Relaxed surfaces of Co2HfSc (Fm-3m)

Miller indices refer to the conventional cell with roughly a = 6.3 Å. A slab's termination, or an adsorbate's site, needn't be the most stable one. Unless it was free, the lattice is the bulk crystal's, which may come from another functional.

A (110) slab (10 Co, 5 Hf and 5 Sc atoms, net moment 5.7 μB), relaxed in r2SCAN:
20
Lattice="4.4522 0 0 0 6.2963 0 0 0 23.9044" pbc="T T F"
Sc 0 3.148 7.409
Hf 0 0 7.577
Co 2.226 1.53 7.657
Co 2.226 4.766 7.657
Co 0 1.576 9.698
Hf 2.226 3.148 9.697
Co 0 4.72 9.698
Sc 2.226 0 9.754
Hf 0 0 11.952
Co 2.226 1.588 11.952
Sc 0 3.148 11.952
Co 2.226 4.708 11.952
Sc 2.226 0 14.151
Co 0 1.576 14.207
Hf 2.226 3.148 14.207
Co 0 4.72 14.207
Co 2.226 1.53 16.248
Co 2.226 4.766 16.248
Hf 0 0 16.328
Sc 0 3.148 16.495

A (211) slab (16 Co, 8 Hf and 8 Sc atoms, net moment 11.9 μB), relaxed in r2SCAN:
32
Lattice="4.4522 0 0 0 10.9056 0 0 0 23.9966" pbc="T T F"
Sc 0 5.396 7.519
Hf 0 10.842 7.632
Co 0 2.622 7.706
Co 0 8.17 7.731
Sc 2.226 1.879 8.699
Hf 2.226 7.303 8.817
Co 2.226 10.016 8.817
Co 2.226 4.6 8.855
Co 0 0.869 10.016
Co 0 6.334 10.027
Hf 0 3.619 10.071
Sc 0 9.064 10.115
Hf 2.226 0.028 11.328
Co 2.226 2.72 11.34
Co 2.226 8.163 11.349
Sc 2.226 5.444 11.351
Sc 0 1.827 12.646
Co 0 10.013 12.647
Co 0 4.55 12.657
Hf 0 7.243 12.669
Hf 2.226 3.651 13.925
Sc 2.226 9.112 13.881
Co 2.226 0.936 13.97
Co 2.226 6.401 13.981
Co 0 2.67 15.142
Co 0 8.16 15.18
Hf 0 10.873 15.179
Sc 0 5.391 15.297
Co 2.226 4.648 16.291
Co 2.226 10.006 16.266
Hf 2.226 7.334 16.365
Sc 2.226 1.875 16.478

A (331) slab (32 Co, 16 Hf and 16 Sc atoms, net moment 22.5 μB), relaxed in r2SCAN:
64
Lattice="8.9044 0 0 2.2261 9.7033 0 0 0 26.5558" pbc="T T F"
Sc 4.451 3.165 7.608
Co 2.365 1.516 8.097
Co 6.537 1.5 8.086
Hf 4.439 0.036 8.285
Hf 8.912 0.083 8.326
Co 4.446 8.291 8.722
Co 8.944 8.271 8.686
Sc 2.289 6.639 8.812
Sc 6.608 6.602 8.831
Co 4.45 5.033 9.421
Co 8.905 5.128 9.424
Hf 2.191 3.544 9.736
Hf 6.715 3.533 9.731
Co 4.452 2.071 10.017
Co 8.904 2.022 10.051
Sc 2.239 0.508 10.433
Sc 6.663 0.498 10.419
Co 2.226 8.681 10.67
Co 6.672 8.651 10.709
Hf 8.906 7.138 11.046
Hf 4.448 7.14 11.083
Co 2.224 5.635 11.417
Co 6.677 5.632 11.419
Sc 4.456 4.089 11.845
Sc 8.9 4.103 11.845
Co 2.226 2.565 12.201
Co 6.679 2.562 12.198
Hf 4.454 1.003 12.575
Hf 8.901 1.015 12.555
Co 4.453 9.175 12.932
Co 8.902 9.178 12.934
Sc 2.215 7.668 13.278
Sc 6.689 7.653 13.278
Co 4.451 6.146 13.624
Co 8.907 6.143 13.621
Hf 2.224 4.615 13.981
Hf 6.682 4.603 14.001
Co 4.453 3.052 14.354
Co 8.904 3.056 14.358
Sc 2.223 1.529 14.711
Sc 6.682 1.514 14.711
Co 2.228 9.689 15.137
Co 6.68 9.686 15.139
Hf 4.457 8.181 15.472
Hf 8.903 8.183 15.51
Co 2.233 6.67 15.847
Co 6.678 6.64 15.886
Sc 4.44 5.11 16.123
Sc 8.919 5.119 16.137
Co 2.226 3.547 16.539
Co 6.678 3.596 16.504
Hf 4.488 2.074 16.82
Hf 8.868 2.085 16.825
Co 6.678 0.49 17.132
Co 2.229 0.584 17.135
Sc 2.296 8.719 17.725
Sc 6.616 8.682 17.744
Co 4.458 7.03 17.833
Co 8.865 7.05 17.87
Hf 6.671 5.535 18.23
Hf 2.239 5.582 18.27
Co 4.313 4.102 18.459
Co 9.045 4.118 18.47
Sc 2.227 2.453 18.948

A (531) slab (20 Co, 10 Hf and 10 Sc atoms, net moment 13 μB), relaxed in r2SCAN with the first 16 atoms held:
40
Lattice="7.7114 0 0 -1.2852 7.6035 0 0 0 25.3767" pbc="T T F"
Sc 1.285 6.735 10.693
Co 1.285 1.521 10.959
Hf 0 3.91 11.225
Co 6.426 6.3 11.491
Sc 6.426 1.086 11.757
Co 5.141 3.476 12.023
Hf 3.856 5.866 12.289
Co 3.856 0.652 12.555
Sc 2.57 3.041 12.821
Co 1.285 5.431 13.087
Hf 1.285 0.217 13.354
Co 0 2.607 13.62
Sc 6.426 4.997 13.886
Co 5.141 7.386 14.152
Hf 5.141 2.172 14.418
Co 3.856 4.562 14.684
Sc 5.127 1.048 7.591
Co 3.633 3.263 7.984
Hf 2.532 5.7 8.124
Co 2.708 0.424 8.409
Sc 1.178 2.819 8.463
Co 0.144 5.23 8.96
Hf -1.253 7.589 9.199
Co 6.435 2.286 9.46
Sc 5.183 4.701 9.531
Co 3.879 7.179 9.824
Hf 3.816 1.975 10.182
Co 2.558 4.366 10.398
Sc 2.577 6.926 14.906
Co 2.571 1.703 15.244
Hf 1.273 4.157 15.524
Co -0.019 6.575 15.68
Sc -0.061 1.373 16.041
Co 6.403 3.727 16.15
Hf 5.172 6.078 16.484
Co 4.953 0.791 16.68
Sc 3.916 3.202 17.134
Co 2.688 5.61 17.149
Hf 2.53 0.354 17.426
Co 1.4 2.84 17.656

A (531) slab (20 Co, 10 Hf and 10 Sc atoms, net moment 13.1 μB), relaxed in r2SCAN with the first 16 atoms held:
40
Lattice="7.7114 0 0 -1.2852 7.6035 0 0 0 25.3767" pbc="T T F"
Hf 3.856 5.866 10.693
Co 3.856 0.652 10.959
Sc 2.57 3.041 11.225
Co 1.285 5.431 11.491
Hf 1.285 0.217 11.757
Co 0 2.607 12.023
Sc 6.426 4.997 12.289
Co 5.141 7.386 12.555
Hf 5.141 2.172 12.821
Co 3.856 4.562 13.087
Sc 2.57 6.952 13.354
Co 2.57 1.738 13.62
Hf 1.285 4.128 13.886
Co 0 6.517 14.152
Sc 0 1.303 14.418
Co 6.426 3.693 14.684
Hf -0.028 0.217 7.704
Co 6.251 2.346 8.016
Sc 5.043 4.863 7.992
Co 4.023 7.259 8.455
Hf 3.79 1.922 8.595
Co 2.664 4.281 8.989
Sc 1.353 6.685 9.052
Co 1.276 1.483 9.433
Hf 0.004 3.871 9.628
Co 6.449 6.326 9.806
Sc 6.397 1.106 10.239
Co 5.132 3.492 10.381
Hf 5.167 6.068 14.951
Co 5.139 0.853 15.227
Sc 3.804 3.33 15.551
Co 2.557 5.75 15.644
Hf 2.551 0.498 15.956
Co 1.238 2.78 16.166
Sc 0.087 5.215 16.615
Co 6.298 7.597 16.699
Hf 6.42 2.332 16.995
Co 5.293 4.707 17.155
Sc 3.808 7.074 17.547
Co 3.94 1.965 17.64

A (331) slab (16 Co, 8 Hf and 8 Sc atoms, net moment 9.8 μB), relaxed in r2SCAN with the first 12 atoms held:
32
Lattice="4.4522 0 0 2.2261 9.7033 0 0 0 26.1947" pbc="T T F"
Hf 4.452 7.15 11.111
Co 2.226 5.618 11.472
Sc 4.452 4.086 11.833
Co 2.226 2.554 12.195
Hf 4.452 1.021 12.556
Co 4.452 9.193 12.917
Sc 2.226 7.661 13.278
Co 4.452 6.128 13.639
Hf 2.226 4.596 14
Co 4.452 3.064 14.361
Sc 2.226 1.532 14.722
Co 0 0 15.084
Sc 4.452 3.226 7.608
Co 2.226 1.588 8.073
Hf 4.452 0.048 8.286
Co 4.451 8.245 8.735
Sc 2.226 6.556 8.832
Co 4.452 5.06 9.44
Hf 2.226 3.586 9.717
Co 4.452 2.052 9.995
Sc 2.226 0.515 10.41
Co 2.226 8.666 10.702
Hf 4.452 8.19 15.475
Co 2.226 6.652 15.862
Sc 4.452 5.113 16.128
Co 2.226 3.577 16.548
Hf 4.452 2.076 16.836
Co 2.226 0.524 17.094
Sc 2.226 8.712 17.703
Co 4.453 7.057 17.842
Hf 2.226 5.59 18.22
Co 4.452 4.194 18.45
